Relaxed structures: Fm-3m CaF2(111) on P63mc MgTe(10-10)

8 cells of CaF2(111) on 3 of MgTe(10-10), with [10-1] along [0001]; the film is strained by +2.8% and −3.1% in the plane and +0.5% along its normal. The learned potential PET-MAD placed the film on the substrate, for up to three pairs of terminations. DFT then relaxed up to 6 Å on each side of the interface, with the rest of the substrate held and the rest of the film rigid, and the same atoms of each slab alone.

The interface (48 Ca, 96 F, 30 Mg and 30 Te atoms), relaxed in r2SCAN+rVV10:
204
Lattice="0 7.4361 0 -13.6631 0 0 0 0 50.4" pbc="T T F"
Te -9.111 4.424 6.686
Te -4.556 4.424 6.686
Te -0.002 4.424 6.686
Mg -13.662 6.939 7.546
Mg -9.107 6.939 7.546
Mg -4.553 6.939 7.546
Mg -11.387 3.749 8.109
Mg -6.833 3.749 8.109
Mg -2.278 3.749 8.109
Te -11.383 0.881 8.243
Te -6.829 0.881 8.243
Te -2.275 0.881 8.243
Te -11.386 4.636 10.813
Te -6.832 4.636 10.813
Te -2.277 4.636 10.813
Mg -11.387 7.42 10.905
Mg -6.833 7.42 10.905
Mg -2.279 7.42 10.905
Te -9.109 0.947 12.158
Te -4.554 0.947 12.158
Te 0 0.947 12.158
Mg -9.109 3.738 12.158
Mg -4.554 3.738 12.158
Mg 0 3.738 12.158
Mg -9.109 0.02 14.788
Mg -4.554 0.02 14.788
Mg 0 0.02 14.788
Te -9.109 4.665 14.788
Te -4.554 4.665 14.788
Te 0 4.665 14.788
Te -11.386 0.947 16.102
Te -6.832 0.947 16.102
Te -2.277 0.947 16.102
Mg -11.386 3.738 16.102
Mg -6.832 3.738 16.102
Mg -2.277 3.738 16.102
Mg -11.386 0.02 18.732
Mg -6.832 0.02 18.732
Mg -2.277 0.02 18.732
Te -11.386 4.665 18.732
Te -6.832 4.665 18.732
Te -2.277 4.665 18.732
Mg -9.103 3.718 19.946
Te -13.659 0.963 20.035
Te -9.117 0.954 20.026
Te -4.567 0.963 20.053
Mg -13.659 3.762 20.084
Mg -4.566 3.771 20.131
Te -9.068 4.771 22.491
Mg -9.171 0.124 22.673
Mg -4.624 0.119 22.727
Mg -0.049 0.098 22.687
Te -13.577 4.704 22.736
Te -4.63 4.716 22.806
Mg -11.201 3.631 23.777
Mg -2.253 3.718 23.897
Te -2.328 0.937 24.008
Mg -6.994 3.726 23.952
Te -11.429 0.89 24.103
Te -6.936 0.951 24.088
F -10.631 4.075 25.542
F -1.996 4.261 25.708
F -7.531 4.259 25.776
F -4.527 2.478 26.386
F -4.535 6.187 26.363
F -1.108 0.57 26.963
Ca -8.948 2.568 26.999
Ca -8.902 6.016 26.956
Ca -12.615 0.571 27.137
Ca -5.688 0.611 27.116
Ca -2.326 2.415 27.146
Ca -2.333 6.177 27.08
F -8.22 0.578 27.16
Ca -5.463 4.326 27.194
F -11.079 6.42 27.185
Ca -12.056 4.284 27.319
F -11.059 2.095 27.524
F -0.016 2.759 27.744
F -0.011 5.825 27.736
F -6.802 2.631 27.875
F -6.796 6.005 27.862
F -3.518 0.589 27.966
F -9.81 4.321 28.019
F -3.326 4.319 28.006
F -12.464 0.566 29.395
F -5.686 0.604 29.425
F -9.018 6.291 29.407
F -8.986 2.376 29.456
F -2.151 2.437 29.471
F -12.292 4.318 29.54
F -5.549 4.325 29.519
F -2.151 6.194 29.451
Ca -13.56 2.463 30.208
Ca -6.752 2.458 30.234
Ca -13.576 6.154 30.21
Ca -6.758 6.193 30.229
Ca -10.147 0.614 30.27
Ca -3.312 0.596 30.251
Ca -10.079 4.325 30.289
Ca -3.3 4.322 30.287
F -1.021 0.597 31.029
F -11.295 2.438 31.038
F -4.463 2.44 31.03
F -7.886 4.334 31.02
F -1.028 4.311 31.019
F -11.283 6.202 31.04
F -4.465 6.201 31.032
F -7.885 0.598 31.075
F -10.085 0.602 32.588
F -3.254 0.602 32.588
F -13.501 2.461 32.588
F -6.67 2.461 32.588
F -10.085 4.32 32.588
F -3.254 4.32 32.588
F -13.501 6.179 32.588
F -6.67 6.179 32.588
Ca -7.826 0.602 33.382
Ca -0.995 0.602 33.382
Ca -11.242 2.461 33.382
Ca -4.41 2.461 33.382
Ca -7.826 4.32 33.382
Ca -0.995 4.32 33.382
Ca -11.242 6.179 33.382
Ca -4.41 6.179 33.382
F -12.399 0.601 34.176
F -5.567 0.601 34.176
F -8.983 2.459 34.176
F -2.151 2.459 34.176
F -12.399 4.319 34.176
F -5.567 4.319 34.176
F -8.983 6.178 34.176
F -2.151 6.178 34.176
F -7.808 0.602 35.736
F -0.976 0.602 35.736
F -11.224 2.461 35.736
F -4.392 2.461 35.736
F -7.808 4.32 35.736
F -0.976 4.32 35.736
F -11.224 6.179 35.736
F -4.392 6.179 35.736
Ca -12.38 0.602 36.53
Ca -5.549 0.602 36.53
Ca -8.965 2.461 36.53
Ca -2.133 2.461 36.53
Ca -12.38 4.32 36.53
Ca -5.549 4.32 36.53
Ca -8.965 6.179 36.53
Ca -2.133 6.179 36.53
F -10.121 0.601 37.324
F -3.29 0.601 37.324
F -13.537 2.459 37.324
F -6.706 2.459 37.324
F -10.121 4.319 37.324
F -3.29 4.319 37.324
F -13.537 6.178 37.324
F -6.706 6.178 37.324
F -12.34 0.599 38.887
F -5.509 0.599 38.887
F -8.924 2.458 38.887
F -2.093 2.458 38.887
F -12.34 4.317 38.887
F -5.509 4.317 38.887
F -8.924 6.176 38.887
F -2.093 6.176 38.887
Ca -10.077 0.6 39.685
Ca -3.246 0.6 39.685
Ca -13.493 2.458 39.685
Ca -6.662 2.458 39.685
Ca -10.077 4.318 39.685
Ca -3.246 4.318 39.685
Ca -13.493 6.177 39.685
Ca -6.662 6.177 39.685
F -7.807 0.598 40.476
F -0.975 0.598 40.476
F -11.223 2.457 40.476
F -4.391 2.457 40.476
F -7.807 4.316 40.476
F -0.975 4.316 40.476
F -11.223 6.175 40.476
F -4.391 6.175 40.476
F -10.012 0.6 42.016
F -3.18 0.6 42.016
F -13.428 2.459 42.016
F -6.596 2.459 42.016
F -10.012 4.318 42.016
F -3.18 4.318 42.016
F -13.428 6.177 42.016
F -6.596 6.177 42.016
Ca -7.752 0.599 42.812
Ca -0.92 0.599 42.812
Ca -11.168 2.458 42.812
Ca -4.336 2.458 42.812
Ca -7.752 4.317 42.812
Ca -0.92 4.317 42.812
Ca -11.168 6.176 42.812
Ca -4.336 6.176 42.812
F -12.29 0.599 43.631
F -5.459 0.599 43.631
F -8.874 2.458 43.631
F -2.043 2.458 43.631
F -12.29 4.317 43.631
F -5.459 4.317 43.631
F -8.874 6.176 43.631
F -2.043 6.176 43.631

The strained slab of Fm-3m CaF2(111) alone (48 Ca and 96 F atoms), relaxed in r2SCAN+rVV10:
144
Lattice="0 7.4361 0 -13.6631 0 0 0 0 30.72" pbc="T T F"
F -7.966 0.702 6.712
F -1.134 0.702 6.711
F -11.381 2.56 6.713
F -4.55 2.561 6.712
F -7.965 4.42 6.712
F -1.134 4.42 6.711
F -11.383 6.279 6.711
F -4.55 6.279 6.712
Ca -12.505 0.701 7.516
Ca -5.673 0.702 7.515
Ca -9.089 2.561 7.515
Ca -2.257 2.561 7.516
Ca -12.505 4.42 7.515
Ca -5.673 4.42 7.515
Ca -9.088 6.279 7.516
Ca -2.257 6.279 7.516
F -10.245 0.702 8.31
F -3.413 0.702 8.31
F -13.661 2.561 8.31
F -6.829 2.56 8.31
F -10.245 4.42 8.309
F -3.413 4.419 8.31
F -13.662 6.278 8.31
F -6.83 6.279 8.31
F -12.456 0.702 9.848
F -5.624 0.701 9.848
F -9.04 2.561 9.848
F -2.208 2.56 9.849
F -12.455 4.419 9.848
F -5.624 4.419 9.848
F -9.04 6.278 9.849
F -2.208 6.278 9.849
Ca -10.189 0.701 10.642
Ca -3.357 0.701 10.643
Ca -13.605 2.56 10.643
Ca -6.773 2.56 10.642
Ca -10.189 4.419 10.642
Ca -3.357 4.419 10.643
Ca -13.604 6.278 10.643
Ca -6.773 6.278 10.643
F -7.923 0.701 11.433
F -1.091 0.701 11.433
F -11.338 2.56 11.433
F -4.507 2.56 11.433
F -7.923 4.419 11.433
F -1.091 4.419 11.433
F -11.338 6.278 11.433
F -4.507 6.278 11.434
F -10.136 0.7 12.991
F -3.304 0.7 12.991
F -13.552 2.559 12.991
F -6.72 2.559 12.991
F -10.136 4.418 12.991
F -3.304 4.418 12.991
F -13.552 6.277 12.991
F -6.72 6.277 12.991
Ca -7.877 0.7 13.785
Ca -1.045 0.7 13.785
Ca -11.292 2.559 13.785
Ca -4.461 2.559 13.785
Ca -7.877 4.418 13.785
Ca -1.045 4.418 13.785
Ca -11.292 6.278 13.785
Ca -4.461 6.278 13.785
F -12.449 0.699 14.578
F -5.618 0.699 14.578
F -9.033 2.558 14.578
F -2.202 2.558 14.578
F -12.449 4.417 14.578
F -5.618 4.417 14.578
F -9.033 6.276 14.578
F -2.202 6.276 14.578
F -7.859 0.7 16.138
F -1.027 0.7 16.138
F -11.274 2.559 16.138
F -4.443 2.559 16.138
F -7.859 4.418 16.138
F -1.027 4.418 16.138
F -11.274 6.277 16.138
F -4.443 6.277 16.138
Ca -12.431 0.7 16.933
Ca -5.599 0.7 16.933
Ca -9.015 2.559 16.933
Ca -2.184 2.559 16.933
Ca -12.431 4.418 16.933
Ca -5.599 4.418 16.933
Ca -9.015 6.278 16.933
Ca -2.184 6.278 16.933
F -10.172 0.699 17.726
F -3.34 0.699 17.726
F -13.588 2.558 17.726
F -6.756 2.558 17.726
F -10.172 4.417 17.726
F -3.34 4.417 17.726
F -13.588 6.276 17.726
F -6.756 6.276 17.726
F -12.391 0.697 19.29
F -5.559 0.697 19.29
F -8.975 2.556 19.29
F -2.143 2.556 19.29
F -12.391 4.415 19.29
F -5.559 4.415 19.29
F -8.975 6.274 19.29
F -2.143 6.274 19.29
Ca -10.128 0.698 20.088
Ca -3.296 0.698 20.088
Ca -13.544 2.557 20.088
Ca -6.712 2.557 20.088
Ca -10.128 4.416 20.088
Ca -3.296 4.416 20.088
Ca -13.544 6.275 20.088
Ca -6.712 6.275 20.088
F -7.857 0.696 20.878
F -1.026 0.696 20.878
F -11.273 2.555 20.878
F -4.442 2.555 20.878
F -7.857 4.414 20.878
F -1.026 4.414 20.878
F -11.273 6.273 20.878
F -4.442 6.273 20.878
F -10.062 0.698 22.418
F -3.231 0.698 22.418
F -13.478 2.557 22.418
F -6.646 2.557 22.418
F -10.062 4.416 22.418
F -3.231 4.416 22.418
F -13.478 6.275 22.418
F -6.646 6.275 22.418
Ca -7.802 0.697 23.214
Ca -0.971 0.697 23.214
Ca -11.218 2.556 23.214
Ca -4.386 2.556 23.214
Ca -7.802 4.415 23.214
Ca -0.971 4.415 23.214
Ca -11.218 6.274 23.214
Ca -4.386 6.274 23.214
F -12.341 0.697 24.034
F -5.509 0.697 24.034
F -8.925 2.556 24.034
F -2.093 2.556 24.034
F -12.341 4.415 24.034
F -5.509 4.415 24.034
F -8.925 6.274 24.034
F -2.093 6.274 24.034
